Relaxed surfaces of MgCd4O5 (C2/m)

Miller indices refer to the conventional cell with roughly a = 10.8 Å, b = 3.3 Å, c = 8.0 Å, beta = 119.5°. A slab's termination, or an adsorbate's site, needn't be the most stable one. Unless it was free, the lattice is the bulk crystal's, which may come from another functional.

A (31-2) slab (20 Cd, 5 Mg and 25 O atoms), relaxed in r2SCAN:
50
Lattice="7.2984 0 0 0.0055 7.3153 0 0 0 23.8528" pbc="T T F"
Cd 1.456 2.934 7.248
O 3.668 3.651 7.239
O 2.063 0.681 7.307
Cd 4.385 1.438 7.285
O 6.626 2.097 7.265
Cd 5.88 4.408 7.29
O 0.715 5.243 7.294
Cd 2.95 5.878 7.332
O 5.195 6.624 7.464
Mg 7.285 7.309 7.499
O 7.183 7.279 9.549
Cd 2.197 0.725 9.612
O 4.433 1.377 9.603
Cd 6.577 2.228 9.589
O 1.49 2.949 9.603
Cd 3.7 3.67 9.608
O 5.845 4.513 9.616
Cd 0.793 5.153 9.645
Mg 5.112 6.587 9.636
O 3.054 5.895 9.739
O 5.032 6.564 11.814
O 2.247 0.646 11.917
Cd 4.399 1.488 11.91
O 6.61 2.218 11.926
Cd 1.523 2.947 11.943
O 3.675 3.789 11.936
Cd 5.916 4.44 11.947
Mg 2.964 5.875 11.926
Cd 0.012 7.31 11.906
O 0.895 5.186 12.039
O 2.873 5.855 14.114
Cd 2.222 0.765 14.244
O 4.432 1.486 14.25
O 1.489 3.058 14.25
Cd 3.725 3.71 14.241
Mg 0.815 5.163 14.217
Cd 5.135 6.597 14.208
O 0.083 7.237 14.237
Cd 6.643 2.207 14.264
O 6.043 4.471 14.304
Mg 5.941 4.441 16.354
O 0.733 5.127 16.389
O 3.859 3.754 16.546
Cd 2.978 5.873 16.52
Cd 0.042 0.027 16.563
O 2.254 0.784 16.614
Cd 4.466 1.501 16.605
O 6.594 2.338 16.588
Cd 1.537 2.997 16.568
O 5.213 6.507 16.558

A (101) slab (20 Cd, 5 Mg and 25 O atoms), relaxed in r2SCAN:
50
Lattice="3.2494 0 0 0 16.4068 0 0 0 23.8552" pbc="T T F"
Cd 1.625 1.631 7.291
O 0 3.294 7.265
Cd 1.625 4.982 7.288
Cd 1.625 8.282 7.297
O 0 10.008 7.31
O 0 12.962 7.308
Cd 1.625 14.674 7.278
O 0 16.368 7.258
O 0 6.625 7.404
Mg 1.625 11.485 7.471
O 1.625 11.469 9.544
Cd 0 0.044 9.613
Cd 0 3.344 9.604
O 1.625 5.108 9.593
Mg 0 6.578 9.598
O 1.625 8.047 9.606
Cd 0 9.781 9.611
Cd 0 13.129 9.649
O 1.625 14.772 9.63
O 1.625 1.688 9.716
O 0 6.548 11.797
O 0 0.189 11.939
Mg 1.625 1.66 11.928
O 0 3.131 11.917
Cd 1.625 4.878 11.892
Cd 1.625 8.185 11.923
O 0 9.864 11.928
Cd 1.625 11.542 11.933
Cd 1.625 14.849 11.964
O 0 13.179 12.058
O 1.625 1.632 14.14
Cd 0 3.277 14.242
O 1.625 4.955 14.225
Cd 0 6.598 14.207
Cd 0 9.946 14.244
O 1.625 11.681 14.249
O 1.625 8.259 14.311
Mg 0 13.149 14.257
O 1.625 14.619 14.262
Cd 0 16.383 14.251
Mg 1.625 8.242 16.384
O 0 6.765 16.547
O 0 9.719 16.545
O 0 13.102 16.451
O 0 0.026 16.591
Cd 1.625 1.689 16.564
O 0 3.359 16.597
Cd 1.625 5.053 16.578
Cd 1.625 11.445 16.558
Cd 1.625 14.745 16.567

A (201) slab (32 Cd, 8 Mg and 40 O atoms), relaxed in r2SCAN with the first 30 atoms held:
80
Lattice="6.4989 0 0 1.6247 11.7216 0 0 0 27.3258" pbc="T T F"
Cd 3.249 11.557 11.371
Cd 6.499 11.557 11.371
O 1.625 9.942 11.795
O 4.874 9.942 11.795
Cd 3.249 8.314 12
Cd 6.499 8.314 12
O 1.625 6.675 12.337
O 4.874 6.675 12.337
Cd 3.249 5.037 12.674
Cd 6.499 5.037 12.674
O 1.625 3.408 12.879
O 4.874 3.408 12.879
Cd 3.249 1.793 13.303
Cd 6.499 1.793 13.303
O 1.625 0.076 13.663
O 4.874 0.076 13.663
Mg 1.625 10.355 13.955
Mg 4.874 10.355 13.955
O 3.249 8.912 14.247
O 6.499 8.912 14.247
Cd 1.625 7.194 14.607
Cd 4.874 7.194 14.607
O 3.249 5.579 15.031
O 6.499 5.579 15.031
Cd 1.625 3.951 15.236
Cd 4.874 3.951 15.236
O 3.249 2.312 15.573
O 6.499 2.312 15.573
Cd 1.625 0.674 15.91
Cd 4.874 0.674 15.91
O 1.625 8.231 7.156
O 4.874 6.024 7.688
Mg 3.066 7.044 7.683
Mg 6.679 7.047 7.679
O 1.622 5.566 7.89
Cd 3.255 4.061 8.159
Cd 6.488 4.061 8.156
O 1.62 2.503 8.603
O 4.874 2.61 8.558
Cd 3.248 0.94 8.767
Cd 6.504 0.936 8.798
Cd 1.627 9.476 8.924
O 3.283 11.056 9.105
O 6.486 11.115 9.079
Cd 4.876 9.475 9.476
O 3.285 7.775 9.608
O 6.448 7.804 9.596
Cd 1.624 6.152 10.148
Cd 4.874 6.151 10.053
O 3.258 4.443 10.434
O 6.487 4.453 10.432
Mg 1.627 2.973 10.741
Mg 4.872 2.995 10.758
O 3.258 1.569 11.016
O 6.492 1.58 11.017
O 1.628 10.749 16.124
O 4.869 10.748 16.112
Cd 3.248 9.164 16.526
Cd 6.497 9.175 16.533
O 1.645 7.413 16.898
O 4.853 7.432 16.896
Mg 3.255 5.967 17.162
Mg 6.486 6.03 17.157
O 1.695 4.496 17.52
O 4.85 4.544 17.503
Cd 3.249 2.799 17.815
Cd 6.498 2.801 18.063
O 1.633 1.12 18.198
O 4.828 1.206 18.172
Cd 1.617 11.327 18.49
Cd 4.872 11.309 18.497
O 6.509 9.785 18.808
O 3.252 9.635 18.863
Cd 1.628 8.139 19.105
Cd 4.876 8.14 19.11
O 6.501 6.663 19.249
O 3.253 6.339 19.416
Cd 4.939 5.048 19.774
Cd 1.567 5.052 19.78
O 6.505 3.71 20.14

A (31-1) slab (40 Cd, 10 Mg and 50 O atoms), relaxed in r2SCAN:
100
Lattice="7.3153 0 0 -2.9961 13.9431 0 0 0 26.4657" pbc="T T F"
O 4.057 2.881 7.178
Cd 4.036 4.944 7.379
Cd -1.225 12.085 7.398
O 1.665 0.193 7.7
Cd 2.069 2.427 7.84
O 3.894 7.023 7.752
Cd 4.114 9.101 7.882
O 4.234 11.204 7.898
O 1.986 4.937 8.338
Mg -0.043 0.33 8.699
Mg 2.07 6.984 8.735
O 0.054 2.304 8.885
O 2.123 9.149 8.921
Cd 2.207 11.49 8.868
Cd -0.047 4.613 8.961
O 2.344 13.767 9.028
Cd 5.061 2.25 9.052
O 0.049 6.932 9.207
O -0.052 11.451 9.175
Cd -0.044 9.152 9.401
O 5.131 4.568 9.575
Cd 0.013 13.834 9.63
Cd 5.106 6.83 9.791
O 2.817 2.112 10.089
O 5.05 9.111 10.062
Cd 2.891 4.442 10.345
Cd -2.274 11.379 10.272
O -2.267 13.697 10.469
O 2.872 6.921 10.637
Mg 0.733 2.167 10.87
Mg 2.838 9.038 10.911
O 2.9 11.176 11.152
O 0.751 4.246 11.254
Cd 2.875 13.578 11.296
Cd 0.7 6.604 11.415
O 5.956 1.937 11.457
O 0.757 8.975 11.607
Cd 5.813 4.231 11.79
Cd 0.68 11.214 11.806
O 0.653 13.465 11.885
O 5.813 6.575 12.094
Cd 3.689 1.886 12.166
Cd -1.516 8.859 12.282
O 3.548 4.193 12.514
O -1.602 11.146 12.471
Cd -1.543 13.482 12.656
O 1.427 1.908 12.846
Cd 3.608 6.516 12.779
O 3.579 8.952 12.929
Mg 1.443 4.097 13.233
Mg 3.603 11.068 13.233
O 3.627 13.184 13.537
O 1.46 6.285 13.619
Cd 6.594 1.677 13.687
Cd 1.434 8.654 13.809
O -0.661 4 13.951
O 1.493 10.99 13.995
Cd 1.407 13.277 14.184
Cd -0.802 6.307 14.299
O 4.389 1.618 14.372
O -0.762 8.671 14.581
Cd 4.389 3.962 14.676
Cd -0.789 10.922 14.66
O -0.866 13.161 14.859
O 4.246 6.256 15.009
Cd 2.187 1.589 15.05
O 2.136 3.947 15.212
Cd 4.331 8.559 15.17
O 4.306 10.96 15.314
Mg 2.154 6.026 15.595
Mg 4.368 13.099 15.554
O 0.015 1.272 15.829
O 2.157 8.44 15.996
Cd -0.004 3.751 16.12
Cd 2.165 10.757 16.194
O 0.069 6.081 16.377
O 2.156 13.026 16.404
Cd 5.096 1.363 16.674
Cd -0.123 8.302 16.835
O 5.071 3.625 16.891
Cd -0.066 12.984 17.065
O 2.838 1.261 17.259
O -0.057 10.685 17.291
Cd 5.141 5.943 17.413
O 4.862 8.369 17.438
Cd 2.934 3.58 17.505
O -2.232 12.987 17.544
O 2.833 5.889 17.581
Cd 4.999 10.646 17.597
Mg 0.817 1.209 17.731
Mg 2.93 7.863 17.767
O 0.901 3.256 18.128
Cd 0.817 5.767 18.626
O 2.972 10.932 18.567
Cd 3.092 13.035 18.584
O 6.308 1.171 18.713
O 1.222 8 18.766
Cd 6.166 3.249 19.087
Cd 1.116 10.051 19.068
O 6.145 5.312 19.288
